Relaxed structures from a DFT study of an O vacancy in amorphous Ga-Zn oxide (Ga:Zn = 1:1)

They can include metastable forms and reference structures, such as a clean host or a free molecule. Learned potentials proposed many of the starting structures, and made any amorphous part.

A periodic cell (Ga36O89Zn36, charge +2), relaxed in r2SCAN:
161
Lattice="12.613 0 0 0 12.613 0 0 0 12.613" pbc="T T T"
O 10.378 0.662 0.143
O 4.347 8.849 0.169
Zn 6.224 6.839 0.337
O 8.486 11.03 0.435
O 12.544 7.446 0.548
O 6.642 1.073 0.87
Zn 6.816 3.025 0.852
O 6.941 8.602 0.977
O 3.945 0.218 1.149
O 0.847 3.108 1.094
Zn 9.133 5.096 1.123
O 2.268 10.313 1.107
Zn 3.871 2.213 1.222
O 11.146 5.037 1.303
Zn 8.932 8.479 1.328
Zn 0.267 1.269 1.37
Ga 0.443 10.671 1.406
O 8.545 3.339 1.515
Zn 9.494 1.701 1.573
Ga 4.407 5.253 1.685
Ga 3.415 9.034 1.787
O 5.24 3.559 1.899
Ga 5.595 0.038 2.007
O 5.794 6.36 2.203
Ga 8.511 11.345 2.211
O 0.693 12.283 2.216
O 8.782 6.654 2.328
Ga 0.413 7.774 2.279
Zn 2.621 12.057 2.326
O 2.806 5.153 2.432
O 11.298 1.931 2.451
Ga 1.877 3.644 2.54
Ga 11.549 3.747 2.566
O 2.22 7.905 2.607
O 12.346 9.518 2.677
O 6.706 11.382 2.726
O 2.817 2.093 2.843
Zn 6.468 9.408 2.807
O 8.909 9.657 2.867
O 9.11 0.284 3.023
O 4.584 9.381 3.137
Ga 7.184 6.672 3.351
Zn 10.41 6.314 3.473
O 5.356 0.944 3.637
O 12.312 6.675 3.559
Zn 5.947 3.666 3.71
O 0.448 3.929 3.669
Zn 10.971 0.603 3.851
O 10.308 4.34 3.872
Zn 7.36 0.727 4.104
O 2.94 11.38 4.08
O 7.068 8.262 4.316
Ga 3.851 1.802 4.378
O 6.971 5.255 4.494
Zn 2.364 7.799 4.517
Ga 12.22 10.128 4.455
Zn 8.558 4.024 4.591
Ga 8.942 8.98 4.616
O 7.331 2.587 4.712
Ga 0.563 5.478 4.699
Ga 4.17 10.228 4.738
O 12.329 12.031 4.793
O 9.658 7.292 4.956
O 10.507 10.055 5.026
O 4.531 3.427 5.072
Zn 1.68 12.275 5.203
O 2.167 6.063 5.254
O 0.772 9.006 5.303
O 2.545 1.303 5.493
O 10.515 1.653 5.593
Zn 10.896 3.557 5.692
O 3.423 8.859 5.824
O 5.61 10.607 5.779
O 7.771 12.542 5.845
Zn 3.389 4.79 5.991
O 12.225 4.847 6.137
Zn 6.1 2.668 6.309
Zn 6.381 5.74 6.305
O 8.342 9.682 6.279
O 9.299 4.61 6.441
Zn 6.608 8.882 6.355
Zn 11.891 0.364 6.476
Ga 9.34 6.477 6.549
Ga 9.107 0.901 6.628
Ga 1.811 9.455 6.735
Ga 9.917 10.437 6.733
Ga 6.173 12.09 6.686
O 5.272 1.084 6.913
O 1.753 11.243 6.925
O 7.654 6.989 7.063
Zn 2.439 1.986 7.248
O 4.586 5.935 7.204
O 10.253 12.179 7.314
O 2.467 3.85 7.405
O 6.514 4.147 7.443
Zn 3.995 7.775 7.548
O 0.557 1.13 7.615
Ga 12.015 5.408 7.847
O 10.75 6.754 7.76
O 8.429 1.942 7.918
Zn 8.373 3.875 7.986
O 5.702 8.588 8.109
O 10.895 9.745 8.075
O 2.198 8.411 8.186
Ga 1.571 12.267 8.444
O 5.92 11.872 8.551
O 3.026 0.713 8.671
O 11.312 3.916 8.678
Ga 5.104 4.759 8.67
Ga 4.845 0.896 8.777
O 0.872 5.911 8.83
Zn 7.136 7.396 8.944
Ga 10.675 8.185 8.944
Zn 12.372 2.246 8.958
O 4.809 2.91 9.139
Ga 2.042 4.434 9.056
Zn 5.949 10.144 9.22
Zn 11.066 11.507 9.174
Ga 1.176 7.636 9.516
O 0.303 11.625 9.517
Zn 8.981 1.603 9.681
O 6.384 5.723 9.698
O 8.984 7.849 9.682
O 10.893 1.15 9.823
O 3.524 5.154 9.901
O 1.264 3.046 9.97
O 8.811 3.882 10.019
O 12.143 8.238 10.069
Ga 10.653 4.203 10.384
O 9.839 10.917 10.508
O 6.743 9.243 10.715
O 5.027 0.905 10.797
Ga 4.623 2.792 10.95
Ga 7.309 4.668 10.873
Zn 8.686 9.459 10.914
O 2.688 11.115 10.911
O 8.129 0.539 10.985
O 2.317 7.664 10.97
O 10.976 5.832 11.156
Zn 0.885 11.752 11.326
Zn 9.357 6.845 11.364
Ga 11.492 1.455 11.539
Ga 2.969 6.002 11.503
O 11.586 3.27 11.642
O 6.248 3.395 11.632
Zn 2.82 9.396 11.644
Ga 6.543 0.341 11.782
Ga 1.322 3.121 11.849
O 1.334 5.11 11.93
Zn 11.723 8.83 11.93
Ga 9.389 12.03 11.851
Zn 3.868 12.146 11.891
O 0.631 1.052 11.98
O 3.243 2.875 12.134
O 7.891 5.828 12.221
O 9.813 8.472 12.285
O 5.684 11.4 12.301
Ga 6.012 9.629 12.372
O 12.319 10.597 12.383
Ga 12.26 5.704 12.542
O 4.457 5.911 12.561

A periodic cell (Ga36O89Zn36, charge +2), relaxed in HSE06:
161
Lattice="12.613 0 0 0 12.613 0 0 0 12.613" pbc="T T T"
O 10.378 0.667 0.133
O 4.349 8.854 0.179
Zn 6.235 6.833 0.338
O 8.484 11.05 0.438
O 12.546 7.422 0.56
Zn 6.816 3.017 0.844
O 6.616 1.07 0.86
O 6.935 8.608 0.973
O 0.859 3.098 1.086
Zn 9.138 5.087 1.127
O 2.27 10.287 1.124
O 3.953 0.205 1.157
Zn 3.877 2.207 1.222
O 11.151 5.021 1.308
Zn 8.924 8.484 1.331
Zn 0.268 1.264 1.367
Ga 0.447 10.656 1.406
O 8.547 3.329 1.494
Zn 9.502 1.697 1.571
Ga 4.415 5.251 1.673
Ga 3.418 9.011 1.797
O 5.248 3.564 1.897
Ga 5.593 0.052 2.021
O 5.802 6.353 2.199
Ga 8.497 11.347 2.211
O 0.707 12.271 2.195
O 8.784 6.651 2.328
Ga 0.415 7.763 2.284
Zn 2.628 12.02 2.317
O 2.814 5.149 2.405
O 11.302 1.929 2.454
Ga 1.877 3.653 2.527
Ga 11.544 3.742 2.575
O 2.217 7.896 2.615
O 12.357 9.51 2.68
O 6.691 11.374 2.704
O 2.826 2.116 2.839
Zn 6.454 9.406 2.802
O 8.923 9.671 2.866
O 9.094 0.284 3.023
O 4.574 9.363 3.152
Ga 7.188 6.675 3.347
Zn 10.409 6.307 3.482
O 5.359 0.956 3.641
O 12.31 6.673 3.565
Zn 5.937 3.68 3.716
O 0.45 3.935 3.655
Zn 10.958 0.608 3.856
O 10.303 4.331 3.876
Zn 7.367 0.749 4.119
O 2.96 11.384 4.084
O 7.078 8.266 4.299
Ga 3.846 1.811 4.37
O 6.965 5.271 4.495
Zn 2.358 7.797 4.529
Ga 12.226 10.124 4.452
Zn 8.547 4.044 4.61
Ga 8.946 8.98 4.605
O 7.323 2.605 4.714
Ga 0.56 5.473 4.696
Ga 4.173 10.224 4.744
O 12.33 12.025 4.786
O 9.649 7.291 4.955
O 10.524 10.031 5.032
O 4.523 3.428 5.072
O 2.166 6.051 5.235
Zn 1.69 12.267 5.202
O 0.781 9.015 5.309
O 2.546 1.303 5.481
O 10.506 1.647 5.599
Zn 10.89 3.56 5.697
O 3.423 8.864 5.832
O 5.604 10.619 5.786
O 7.757 12.56 5.861
Zn 3.383 4.796 6.008
O 12.231 4.843 6.136
Zn 6.083 2.674 6.305
Zn 6.389 5.742 6.318
O 8.351 9.694 6.257
O 9.299 4.619 6.445
Zn 6.619 8.906 6.359
Zn 11.886 0.361 6.466
Ga 9.343 6.484 6.55
Ga 9.11 0.89 6.641
Ga 1.816 9.457 6.739
Ga 9.927 10.424 6.726
Ga 6.162 12.099 6.695
O 5.269 1.089 6.925
O 1.742 11.242 6.929
O 7.663 6.995 7.066
Zn 2.426 1.987 7.233
O 4.588 5.935 7.214
O 10.256 12.165 7.304
O 2.463 3.849 7.416
O 6.511 4.146 7.447
O 0.547 1.136 7.606
Zn 4 7.782 7.557
O 10.758 6.755 7.749
Ga 12.022 5.411 7.84
O 8.447 1.939 7.923
Zn 8.368 3.867 7.984
O 5.708 8.596 8.106
O 10.876 9.735 8.082
O 2.194 8.41 8.185
Ga 1.558 12.28 8.432
O 5.903 11.875 8.553
O 3.017 0.711 8.661
O 11.321 3.93 8.681
Ga 5.106 4.762 8.675
Ga 4.831 0.898 8.778
O 0.877 5.911 8.824
Zn 7.137 7.398 8.946
Ga 10.681 8.172 8.943
Zn 12.371 2.249 8.962
O 4.802 2.918 9.141
Ga 2.042 4.433 9.064
Zn 5.945 10.148 9.228
Zn 11.061 11.486 9.175
Ga 1.181 7.63 9.515
O 0.295 11.649 9.511
Zn 8.982 1.616 9.694
O 6.389 5.718 9.696
O 8.995 7.846 9.683
O 10.891 1.175 9.831
O 3.52 5.155 9.904
O 1.261 3.052 9.977
O 8.817 3.894 10.019
O 12.148 8.23 10.06
Ga 10.658 4.209 10.381
O 9.816 10.941 10.505
O 6.749 9.238 10.715
O 5.025 0.915 10.79
Ga 4.63 2.796 10.947
Ga 7.316 4.67 10.87
Zn 8.697 9.458 10.914
O 2.678 11.11 10.933
O 8.119 0.557 10.995
O 2.316 7.659 10.967
O 10.979 5.828 11.166
Zn 0.874 11.748 11.321
Zn 9.365 6.847 11.365
Ga 11.49 1.47 11.541
Ga 2.966 6 11.504
O 11.58 3.28 11.642
O 6.25 3.403 11.624
Zn 2.816 9.39 11.663
Ga 6.532 0.34 11.776
Ga 1.336 3.116 11.851
O 1.339 5.104 11.934
Zn 11.731 8.802 11.937
Ga 9.374 12.046 11.85
Zn 3.871 12.152 11.884
O 0.621 1.054 11.977
O 3.253 2.866 12.13
O 7.899 5.825 12.215
O 5.681 11.39 12.242
O 9.813 8.472 12.289
Ga 6.01 9.627 12.364
O 12.34 10.566 12.384
Ga 12.262 5.682 12.547
O 4.455 5.92 12.558

A periodic cell (Ga36O89Zn36, charge +2), relaxed in r2SCAN:
161
Lattice="12.613 0 0 0 12.613 0 0 0 12.613" pbc="T T T"
O 4.435 5.881 -0.001
O 10.38 0.66 0.17
O 4.37 8.809 0.189
Zn 6.183 6.844 0.377
O 8.486 11.023 0.47
O 12.547 7.426 0.579
O 6.605 1.073 0.918
Zn 6.817 3.016 0.886
O 6.948 8.588 1.013
O 2.232 10.183 1.003
O 0.846 3.052 1.127
Zn 9.131 5.076 1.145
O 3.908 0.188 1.2
Zn 0.172 1.223 1.343
Zn 3.913 2.188 1.261
O 11.147 5.013 1.331
Zn 8.934 8.447 1.35
Ga 0.489 10.644 1.432
Zn 9.485 1.68 1.616
O 8.542 3.323 1.559
Ga 4.39 5.231 1.737
Ga 3.421 9.035 1.803
O 5.238 3.54 1.941
Ga 5.582 12.572 2.009
O 5.774 6.348 2.247
Ga 8.545 11.317 2.247
O 0.675 12.27 2.228
Ga 0.449 7.753 2.304
O 8.785 6.629 2.354
O 11.287 1.91 2.488
O 2.807 5.06 2.51
Zn 2.563 12.364 2.518
Ga 1.87 3.552 2.582
Ga 11.553 3.724 2.594
O 2.261 7.868 2.64
O 12.394 9.497 2.716
Zn 6.482 9.401 2.84
O 6.746 11.378 2.785
O 2.819 1.988 2.89
O 8.937 9.626 2.889
O 9.137 0.256 3.058
O 4.593 9.439 3.134
Ga 7.186 6.648 3.374
Zn 10.43 6.293 3.486
O 12.338 6.639 3.571
O 5.334 0.87 3.664
Zn 5.956 3.645 3.743
O 0.449 3.877 3.709
Zn 10.989 0.573 3.891
O 10.316 4.32 3.899
Zn 7.339 0.667 4.114
O 2.873 11.346 4.109
O 7.075 8.241 4.336
Ga 3.885 1.766 4.449
O 6.984 5.227 4.516
Ga 12.244 10.107 4.488
Zn 8.566 3.983 4.603
Zn 2.374 7.772 4.552
Ga 8.962 8.952 4.636
O 7.334 2.545 4.723
Ga 0.581 5.444 4.718
Ga 4.154 10.232 4.75
O 12.347 12.008 4.845
O 9.677 7.265 4.973
O 4.544 3.402 5.105
O 10.527 10.028 5.052
O 2.176 6.037 5.291
O 0.783 8.979 5.35
Zn 1.69 12.24 5.32
O 2.552 1.282 5.541
O 10.525 1.631 5.629
Zn 10.905 3.536 5.717
O 3.441 8.841 5.842
O 5.598 10.6 5.795
O 7.768 12.521 5.87
Zn 3.395 4.762 6.025
O 12.234 4.828 6.161
Zn 6.137 2.636 6.344
Zn 6.39 5.707 6.328
O 8.347 9.661 6.287
Zn 6.606 8.873 6.357
Zn 11.891 0.346 6.525
O 9.303 4.579 6.461
Ga 9.106 0.88 6.647
Ga 9.352 6.446 6.563
Ga 6.169 12.075 6.707
Ga 1.833 9.419 6.773
Ga 9.921 10.412 6.753
O 5.264 1.068 6.934
O 1.797 11.203 7.008
O 7.666 6.961 7.07
O 4.596 5.906 7.233
Zn 2.438 1.961 7.3
O 10.247 12.155 7.338
O 2.477 3.826 7.444
O 6.523 4.122 7.475
Zn 4.013 7.746 7.576
O 0.569 1.09 7.665
O 10.749 6.728 7.789
O 8.414 1.918 7.936
Ga 12.021 5.388 7.87
Zn 8.386 3.856 8.018
O 5.723 8.567 8.123
O 10.883 9.721 8.106
O 2.216 8.366 8.215
Ga 1.591 12.23 8.524
O 5.926 11.858 8.572
O 3.034 0.698 8.719
O 11.312 3.897 8.704
Ga 5.109 4.731 8.701
Ga 4.853 0.873 8.812
O 0.871 5.887 8.865
Zn 7.153 7.361 8.943
Zn 12.373 2.228 8.981
Ga 10.674 8.159 8.976
Ga 2.043 4.413 9.093
O 4.825 2.881 9.178
Zn 5.951 10.125 9.231
Zn 11.057 11.484 9.196
Ga 1.179 7.613 9.548
O 0.288 11.598 9.559
Zn 8.952 1.566 9.701
O 6.382 5.708 9.723
O 8.976 7.832 9.71
O 10.872 1.138 9.828
O 3.528 5.123 9.939
O 1.263 3.025 10.004
O 8.804 3.873 10.044
O 12.146 8.222 10.098
Ga 10.646 4.191 10.407
O 9.829 10.913 10.532
O 5.026 0.866 10.839
O 6.742 9.291 10.757
Ga 7.303 4.657 10.905
Zn 8.687 9.448 10.941
O 2.686 11.103 10.911
O 8.118 0.523 11.033
Ga 4.626 2.758 10.987
O 2.314 7.639 11.001
O 10.969 5.818 11.186
Zn 9.346 6.828 11.396
Zn 0.872 11.709 11.368
Ga 11.474 1.444 11.537
Ga 2.961 5.98 11.536
O 11.571 3.256 11.668
O 6.246 3.379 11.667
Zn 2.781 9.38 11.708
Ga 6.534 0.324 11.837
Ga 1.329 3.088 11.885
Ga 9.394 12.015 11.888
O 0.611 1.03 11.984
O 1.332 5.079 11.972
Zn 11.729 8.822 11.968
Zn 3.839 12.105 11.956
O 3.248 2.839 12.176
O 7.878 5.816 12.256
O 9.814 8.457 12.306
Ga 6.011 9.626 12.415
O 12.277 10.602 12.438
O 5.675 11.405 12.457
Ga 12.257 5.686 12.569

A periodic cell (Ga36O89Zn36, charge +2), relaxed in HSE06:
161
Lattice="12.613 0 0 0 12.613 0 0 0 12.613" pbc="T T T"
O 10.378 0.646 0.164
O 4.35 8.832 0.212
Zn 6.236 6.812 0.37
O 8.487 11.027 0.471
O 12.548 7.4 0.592
O 6.617 1.049 0.893
Zn 6.816 2.996 0.876
O 6.936 8.586 1.006
O 0.861 3.075 1.118
O 3.953 0.184 1.19
Zn 9.139 5.065 1.159
O 2.271 10.268 1.157
Zn 3.878 2.185 1.255
O 11.152 4.999 1.341
Zn 0.269 1.241 1.399
Zn 8.925 8.462 1.363
Ga 0.449 10.635 1.439
O 8.548 3.307 1.526
Zn 9.503 1.675 1.604
Ga 4.416 5.229 1.704
Ga 3.419 8.992 1.829
O 5.248 3.543 1.929
Ga 5.594 0.028 2.051
O 5.803 6.33 2.231
Ga 8.499 11.325 2.244
O 0.706 12.25 2.229
Ga 0.417 7.742 2.316
O 2.814 5.127 2.436
O 8.785 6.628 2.36
Zn 2.628 12 2.351
O 11.303 1.907 2.486
Ga 1.877 3.63 2.559
Ga 11.545 3.72 2.608
O 2.219 7.874 2.647
O 12.359 9.488 2.713
O 6.694 11.354 2.739
Zn 6.456 9.385 2.835
O 2.826 2.094 2.872
O 8.924 9.648 2.899
O 9.097 0.262 3.056
O 4.576 9.343 3.183
Ga 7.188 6.652 3.379
Zn 10.41 6.285 3.514
O 12.312 6.651 3.597
O 5.359 0.932 3.672
Zn 5.937 3.658 3.748
O 0.451 3.913 3.688
Zn 10.96 0.586 3.888
O 10.304 4.309 3.909
Zn 7.366 0.724 4.15
O 2.96 11.36 4.116
O 7.079 8.242 4.332
Ga 3.848 1.788 4.402
O 6.966 5.248 4.527
Ga 12.228 10.101 4.485
Zn 8.547 4.02 4.642
Zn 2.362 7.775 4.56
Ga 8.947 8.957 4.637
O 7.324 2.581 4.745
Ga 0.561 5.451 4.728
Ga 4.174 10.202 4.776
O 12.332 12.002 4.819
O 9.65 7.268 4.988
O 4.525 3.406 5.104
O 10.525 10.008 5.064
Zn 1.691 12.245 5.235
O 2.168 6.028 5.266
O 0.782 8.992 5.341
O 2.548 1.28 5.514
O 10.508 1.625 5.631
Zn 10.891 3.538 5.729
O 5.605 10.596 5.818
O 3.425 8.842 5.864
O 7.759 12.537 5.892
Zn 3.384 4.773 6.04
O 12.232 4.821 6.168
Zn 6.085 2.651 6.336
Zn 6.39 5.718 6.35
O 8.352 9.67 6.289
Zn 6.621 8.882 6.39
Zn 11.887 0.338 6.499
O 9.3 4.596 6.478
Ga 9.344 6.46 6.582
Ga 9.111 0.867 6.672
Ga 6.164 12.076 6.727
Ga 1.817 9.434 6.771
Ga 9.928 10.401 6.758
O 5.27 1.066 6.957
O 1.743 11.219 6.962
O 7.664 6.971 7.097
O 4.589 5.912 7.246
Zn 2.429 1.964 7.266
O 10.257 12.142 7.336
O 2.465 3.826 7.448
O 6.513 4.123 7.479
O 0.549 1.113 7.638
Zn 4.001 7.758 7.589
O 10.758 6.732 7.782
Ga 12.023 5.389 7.872
O 8.448 1.915 7.955
Zn 8.37 3.844 8.016
O 5.71 8.573 8.139
O 10.877 9.712 8.114
O 2.196 8.386 8.217
Ga 1.56 12.257 8.465
O 5.905 11.852 8.584
O 3.019 0.688 8.694
O 11.322 3.908 8.713
Ga 5.107 4.738 8.707
Ga 4.833 0.875 8.81
O 0.879 5.888 8.855
Zn 12.373 2.227 8.994
Zn 7.138 7.374 8.977
Ga 10.681 8.15 8.975
Ga 2.044 4.411 9.095
O 4.804 2.895 9.174
Zn 11.062 11.463 9.207
Zn 5.945 10.125 9.259
Ga 1.181 7.608 9.546
O 0.296 11.627 9.543
Zn 8.982 1.591 9.725
O 6.391 5.695 9.728
O 8.995 7.824 9.715
O 10.892 1.153 9.863
O 3.522 5.133 9.935
O 1.264 3.029 10.009
O 8.819 3.871 10.051
O 12.149 8.207 10.092
Ga 10.66 4.186 10.413
O 9.817 10.918 10.537
O 6.749 9.22 10.748
O 5.027 0.891 10.822
Ga 7.317 4.648 10.902
Zn 8.698 9.436 10.946
O 8.12 0.533 11.027
Ga 4.631 2.773 10.98
O 2.317 7.636 10.998
O 2.681 11.087 10.965
O 10.979 5.805 11.199
Zn 9.366 6.825 11.397
Zn 0.877 11.724 11.354
Ga 2.968 5.978 11.535
Ga 11.492 1.447 11.573
O 11.584 3.257 11.673
O 6.252 3.381 11.656
Zn 2.818 9.367 11.693
Ga 6.534 0.318 11.81
Ga 1.337 3.094 11.882
Ga 9.376 12.023 11.883
Zn 3.873 12.129 11.918
O 0.622 1.029 12.009
O 1.34 5.082 11.966
Zn 11.732 8.78 11.97
O 3.254 2.843 12.161
O 7.9 5.803 12.247
O 9.814 8.45 12.321
O 5.683 11.37 12.286
Ga 6.011 9.606 12.398
O 12.341 10.544 12.417
Ga 12.263 5.66 12.579
O 4.456 5.899 12.59

A periodic cell (Ga36O89Zn36, charge +2), relaxed in r2SCAN:
161
Lattice="12.613 0 0 0 12.613 0 0 0 12.613" pbc="T T T"
O 4.554 8.721 0.035
O 11.87 10.46 0.103
O 8.987 2.884 0.26
Zn 6.161 6.837 0.43
O 2.424 10.2 0.37
O 8.824 11.436 0.524
O 12.522 7.409 0.596
O 0.857 2.743 0.804
Zn 6.918 3.046 0.848
O 6.679 1.069 0.976
Zn 12.251 1.233 1.038
O 7.036 8.561 1.003
O 4.057 0.036 1.051
Zn 8.981 4.929 1.191
O 11.092 4.881 1.219
Zn 4.035 2.034 1.264
Zn 8.97 8.36 1.417
O 0.826 12.276 1.362
Ga 3.45 9.168 1.536
Ga 4.364 5.138 1.697
O 5.203 3.461 1.904
Ga 12.193 10.977 1.883
Zn 9.064 2.105 2.066
Ga 5.644 12.532 2.069
O 2.673 4.883 2.2
Ga 1.793 3.337 2.343
O 5.699 6.316 2.274
Ga 0.516 7.835 2.273
Zn 2.522 12.324 2.34
O 11.087 1.997 2.42
O 8.772 6.615 2.395
Ga 8.867 11.445 2.443
O 7.964 3.737 2.453
O 2.34 8.01 2.492
Ga 11.444 3.768 2.638
O 6.907 11.337 2.584
O 10.777 11.775 2.623
O 2.759 1.815 2.812
Zn 6.549 9.452 2.787
O 12.53 9.513 2.892
O 8.94 9.616 2.918
O 4.598 9.69 2.885
O 8.766 0.58 3.186
O 12.364 6.626 3.436
Ga 7.136 6.653 3.403
O 0.463 3.808 3.512
Zn 10.419 6.351 3.547
O 5.244 0.784 3.693
Zn 6.042 3.669 3.683
Zn 10.74 0.653 3.882
O 10.33 4.393 3.961
O 2.803 11.412 4.031
Zn 7.166 0.811 4.245
O 7.014 8.291 4.329
Ga 3.781 1.737 4.432
Zn 2.468 7.759 4.433
Zn 8.486 4.034 4.522
Ga 0.655 5.393 4.507
O 6.887 5.307 4.609
Ga 4.163 10.313 4.593
Ga 8.937 8.961 4.686
Ga 12.257 10.043 4.704
O 7.24 2.613 4.956
O 4.484 3.362 5.031
O 2.27 5.97 5.049
O 9.59 7.25 5.017
O 12.55 11.869 5.063
O 10.518 9.98 5.161
O 0.813 8.846 5.437
Zn 1.809 12.15 5.537
O 10.498 1.641 5.6
O 2.588 1.237 5.676
O 3.496 8.87 5.688
Zn 10.852 3.563 5.792
O 5.53 10.688 5.764
O 7.779 12.527 5.853
Zn 3.327 4.676 6.02
O 12.294 4.847 5.96
Zn 5.942 2.704 6.387
Zn 6.351 5.716 6.405
Zn 6.547 8.956 6.358
O 8.337 9.644 6.363
O 9.214 4.541 6.466
Zn 11.861 0.262 6.595
Ga 9.098 0.911 6.649
Ga 9.248 6.402 6.599
Ga 1.947 9.377 6.735
Ga 9.889 10.462 6.844
Ga 6.276 12.027 6.773
O 5.354 1.017 7.141
O 4.494 5.891 7.197
O 7.606 6.979 7.173
O 1.972 11.095 7.311
Zn 1.982 1.851 7.395
O 2.332 3.748 7.414
O 10.177 12.176 7.362
Zn 4.045 7.73 7.55
O 6.399 4.131 7.592
Ga 12.116 5.447 7.644
O 10.783 6.733 7.661
O 0.237 1.175 7.862
Zn 8.275 3.731 8.009
O 11.056 9.678 8.039
O 8.424 1.798 8.085
O 5.624 8.68 8.093
O 2.295 8.365 8.22
O 11.368 4.005 8.463
O 6.655 11.661 8.556
O 2.889 0.707 8.811
Ga 4.611 1.246 8.795
Ga 5.021 4.892 8.762
O 0.856 5.934 8.787
Ga 10.716 8.089 8.877
Ga 2.014 4.434 9.044
Zn 7.077 7.534 9.015
Ga 2.343 11.607 9.069
Zn 12.238 2.283 9.21
Zn 7.738 0.452 9.268
O 4.577 3.095 9.253
Zn 5.64 10.207 9.325
Ga 1.22 7.603 9.505
Zn 11.832 10.689 9.5
O 9.083 7.808 9.677
O 8.714 4.474 9.79
O 6.19 5.929 9.809
O 3.398 5.332 9.865
O 12.191 8.342 10.045
O 1.241 3.125 10.105
Ga 10.525 4.347 10.066
O 3.792 10.828 10.157
O 0.901 11.276 10.213
O 10.142 10.807 10.486
O 5.198 0.927 10.57
O 10.983 2.674 10.644
O 6.856 9.171 10.592
Zn 8.777 9.479 10.732
Ga 7.265 4.872 10.859
O 8.4 0.678 11.031
Ga 4.846 2.718 11.039
O 2.284 7.703 10.994
O 11.034 5.747 11.163
Zn 3.191 9.356 11.33
Zn 9.373 6.805 11.4
Ga 2.999 6.09 11.53
Ga 9.779 1.802 11.655
O 6.348 3.512 11.653
Zn 4.407 12.131 11.68
Ga 1.658 3.314 11.864
O 1.376 5.173 12.048
Zn 11.683 8.628 11.971
Zn 1.065 11.255 12.149
Ga 10.388 11.495 12.143
O 3.415 2.785 12.18
O 6.096 11.315 12.212
O 11.018 0.575 12.316
O 7.879 5.886 12.301
O 9.755 8.49 12.299
Ga 6.202 9.501 12.292
Ga 7.466 12.519 12.408
Ga 12.244 5.677 12.604
O 4.446 5.854 12.589
